Relaxed structures: amorphous Si51Al37P12 oxide

A learned potential made each cell by melting and quenching, and DFT then relaxed it at 0 K.

A cell of the glass, with its volume free (Al13O66P5Si17), relaxed in r2SCAN+rVV10:
101
Lattice="11.1858 0 0 0 11.1858 0 0 0 11.1858" pbc="T T T"
Si 2.597 9.603 0.144
O 5.825 7.125 0.371
Si 9.78 0.66 0.493
O 8.546 4.186 0.489
O 1.133 8.891 0.597
O 7.68 8.999 0.81
O 0.901 6.038 0.934
O 1.571 3.569 1.145
O 6.22 2.326 1.269
O 9.837 1.928 1.394
O 3.413 9.86 1.481
O 9.83 10.421 1.48
O 4.111 6.124 1.717
P 0.968 4.797 1.813
Al 9.32 3.522 1.947
Al 0.319 9.692 1.997
Si 8.324 9.718 2.046
Al 5.59 7.202 2.091
O 3.576 1.233 2.161
O 10.786 4.481 2.332
Al 4.981 2.181 2.484
O 1.326 10.97 2.548
Si 2.943 11.021 2.541
O 4.235 3.713 2.605
O 5.494 8.804 2.707
O 7.616 11.093 2.684
Si 3.593 5.109 2.93
O 1.946 5.154 2.992
O 11.178 8.455 3.127
O 6.435 6.242 3.273
O 8.662 8.809 3.343
O 8.684 3.492 3.544
O 6.006 1.524 3.766
O 3.673 10.485 3.898
P 6.996 0.427 4.029
Si 4.965 9.553 3.99
Si 9.998 8.379 4.192
O 4.165 5.601 4.368
Si 5.796 5.604 4.603
O 6.223 10.418 4.627
O 9.843 6.94 4.918
O 8.047 0.862 5.022
Al 8.12 3.824 5.077
O 6.461 4.251 5.11
O 4.587 8.462 5.122
O 10.23 9.394 5.431
O 6.025 6.6 5.912
O 2.398 0.216 6.287
Si 10.126 6.25 6.34
P 5.319 7.891 6.348
O 8.941 5.069 6.407
O 0.369 5.483 6.368
O 10.495 0.522 6.595
O 1.108 2.85 6.572
O 8.561 2.821 6.577
Al 8.685 1.041 6.726
Al 0.994 1.173 6.798
O 6.401 8.847 6.787
Si 10.018 10.103 6.839
O 1.591 9.105 6.998
O 8.42 10.446 7.088
Si 0.831 4.236 7.33
O 4.243 7.635 7.343
P 2.397 10.271 7.353
Si 9.047 3.963 7.714
O 9.835 7.081 7.684
O 10.601 3.94 8.174
O 2.172 4.669 8.155
Al 7.085 9.55 8.247
O 10.534 9.46 8.209
O 3.657 10.068 8.153
O 1.305 0.245 8.355
O 8.689 1.423 8.555
Si 9.805 8.171 8.914
O 8.105 4.251 8.961
Al 4.262 8.344 8.988
O 6.736 11.123 9.001
O 8.308 8.713 9.218
Si 2.701 5.688 9.317
O 4.175 6.444 9.414
O 5.931 8.686 9.385
O 1.525 6.718 9.542
P 7.642 0.99 9.565
Si 1.205 0.749 9.93
O 6.75 2.186 9.9
O 1.551 2.294 9.95
O 7.888 6.434 10.287
O 10.389 7.741 10.311
O 3.262 8.575 10.376
Si 7.769 4.882 10.475
O 10.934 0.425 10.583
O 3.133 4.795 10.649
Al 7.11 7.993 10.592
O 2.277 11.05 10.713
O 4.224 2.473 10.768
O 6.053 4.48 10.766
O 8.345 0.511 10.863
Al 0.72 7.301 10.945
Si 5.743 2.817 11.032
Al 2.639 3.124 11.009
Al 4.695 5.829 11.066

A cell of the glass, with its volume free (Al14O67P4Si18), relaxed in r2SCAN+rVV10:
103
Lattice="11.2939 0 0 0 11.2939 0 0 0 11.2939" pbc="T T T"
O 6.027 2.217 0.341
P 3.317 9.946 0.4
O 7.636 0.139 0.594
O 0.552 2.521 0.904
O 4.15 4.188 1.085
O 2.53 6.858 1.058
O 11.091 7.754 1.218
O 2.09 9.559 1.239
O 4.457 10.475 1.241
O 10.268 4.386 1.368
O 9.184 9.476 1.566
O 1.387 4.665 1.841
Al 2.968 5.331 1.803
Al 1.497 8.06 1.828
P 0.251 3.684 1.891
Si 8.113 10.659 1.979
O 6.486 4.798 2.086
O 8.722 6.882 2.159
Si 9.7 8.111 2.203
Si 5.061 4.292 2.568
O 6.862 9.908 2.598
Al 7.773 5.62 2.934
Al 5.218 10.239 2.857
O 8.873 0.324 2.998
O 5.054 2.847 3.247
O 3.975 5.324 3.218
O 11.29 3.253 3.291
O 4.42 8.719 3.306
O 0.355 0.508 3.543
O 1.78 7.969 3.638
O 10.509 8.377 3.602
O 8.77 4.586 3.827
O 2.539 10.367 3.815
O 5.033 0.307 3.935
O 2.782 1.673 4.048
O 6.686 6.423 4.112
Al 10.04 0.494 4.244
Si 3.144 8.946 4.197
Si 1.77 0.431 4.263
Si 4.422 1.75 4.274
Al 9.996 3.653 4.439
Si 0.353 7.864 4.637
O 9.697 2.021 5.049
O 0.209 6.358 5.046
P 6.568 6.304 5.589
O 10.214 10.839 5.749
O 4.676 2.351 5.758
O 3.454 8.677 5.756
O 1.527 0.116 5.853
O 0.62 8.866 5.863
O 10.662 4.022 6.077
O 5.784 5.093 6.089
O 5.928 7.617 6.099
O 8.002 6.242 6.163
Si 0.334 10.408 6.354
Al 0.113 5.533 6.583
Al 10.174 2.424 6.699
Al 5.175 3.603 6.801
Si 4.589 8.233 6.831
O 1.65 5.58 7.357
O 6.938 0.433 7.608
O 0.241 1.888 7.579
O 8.68 2.29 7.571
O 10.232 6.227 7.628
Si 8.672 6.418 7.649
O 3.982 6.939 7.572
O 3.72 4.178 7.813
O 5.071 9.436 7.773
O 6.284 2.837 7.947
O 0.555 10.565 7.985
P 7.386 1.795 8.147
Si 3.044 5.741 8.083
O 8.308 7.92 8.116
Si 0.922 0.769 8.491
O 2.573 1.222 8.54
O 7.878 5.378 8.616
Al 6.239 10.419 8.59
Al 2.788 3.045 8.864
O 7.409 9.744 9.647
O 7.661 1.616 9.674
O 3.015 5.923 9.682
Si 8.148 8.347 9.678
Al 3.838 0.85 9.846
O 1.429 3.455 9.811
O 5.512 0.222 9.912
O 0.374 1.023 10.018
O 4.021 2.582 10.02
Si 7.201 5.58 10.092
O 5.783 4.883 10.183
O 10.191 3.296 10.318
O 1.053 7.897 10.262
O 9.648 8.377 10.337
O 7.252 7.181 10.401
Si 0.324 2.552 10.536
O 10.582 5.935 10.611
Al 2.664 7.324 10.607
Si 10.91 7.505 10.789
O 3.709 8.746 10.805
O 2.865 11.089 10.776
Si 6.733 1.004 10.905
Al 5.103 3.552 11.036
Si 9.773 4.638 11.113
O 8.203 4.834 11.144

A cell of the glass, with its volume free (Al12O64P4Si18), relaxed in r2SCAN+rVV10:
98
Lattice="11.0689 0 0 0 11.0689 0 0 0 11.0689" pbc="T T T"
O 6.219 1.552 0.344
O 5.925 5.928 0.359
O 2.191 2.697 0.504
O 8.567 5.273 0.515
Al 1.182 8.613 0.791
O 1.033 6.924 0.95
O 4.207 0.419 1.19
Si 9.489 1.184 1.18
O 10.922 1.902 1.3
Si 7.165 5.645 1.315
O 4.776 9.02 1.415
Si 1.083 2.872 1.618
O 9.624 10.691 1.552
O 0.572 4.41 1.68
Al 6.849 2.269 1.833
O 6.783 4.182 2.014
O 8.456 1.921 2.165
Si 0.795 5.918 2.161
O 0.711 9.422 2.202
P 4.61 10.318 2.173
O 7.353 6.792 2.387
O 6.018 10.665 2.742
Si 10.379 9.963 2.814
O 4.315 4.72 2.908
O 5.658 2.359 3.117
O 1.719 2.511 3.064
O 2.067 6.072 3.149
O 10.556 6.238 3.122
Si 5.678 3.952 3.31
O 9.385 8.767 3.272
O 3.575 10.32 3.251
Al 8.095 7.749 3.612
Si 3.24 5.36 3.943
O 10.586 10.986 4.04
Si 6.605 10.416 4.277
O 7.8 0.288 4.54
O 6.903 8.78 4.535
Si 2.167 2.66 4.587
O 10.101 4.145 4.637
O 6.278 4.589 4.62
Si 10.105 5.794 4.592
O 8.546 6.377 4.793
O 3.951 6.494 4.849
O 2.693 4.172 4.895
Al 3.628 10.997 4.908
O 3.25 1.585 5.009
Al 9.409 0.31 5.244
O 5.304 10.419 5.298
O 0.817 2.543 5.526
Al 7.189 5.55 5.685
O 9.506 2.014 5.758
P 10.484 3.137 5.787
O 10.994 6.327 5.786
O 2.576 10.109 5.909
Al 6.027 8.813 6.24
O 6.107 6.879 6.264
Si 4.454 6.628 6.367
O 9.391 10.366 6.638
O 1.879 7.619 6.655
O 4.289 8.282 6.762
Si 2.731 8.935 6.927
O 10.532 3.965 7.036
O 7.683 4.612 7
Si 0.584 6.795 7.186
O 3.842 5.568 7.342
O 6.954 9.642 7.378
Si 8.333 10.367 7.859
O 10.676 7.689 8.038
O 1.156 5.561 8.099
O 8.123 0.871 8.304
O 2.528 9.392 8.451
Si 7.441 4.617 8.567
Al 2.763 4.96 8.593
Al 0.169 3.86 8.681
O 1.947 3.367 8.861
O 10.385 2.357 8.993
O 5.978 5.158 8.974
O 8.412 5.84 9.152
O 8.868 9.588 9.159
Si 8.871 1.921 9.292
O 7.875 3.256 9.298
Al 10.101 8.487 9.442
O 1.735 0.504 9.729
O 4.948 7.624 9.786
Si 1.818 10.013 9.75
O 4.158 1.714 10.037
Al 2.399 2.085 10.005
O 10.512 4.866 10.038
O 3.618 5.362 10.043
Si 5.083 6.021 10.038
O 5.237 10.532 10.244
O 0.448 9.238 10.263
P 9.376 5.798 10.355
O 9.731 7.239 10.646
Al 4.491 8.971 10.719
O 8.872 1.28 10.769
P 5.004 0.825 10.895
O 2.711 9.285 10.977
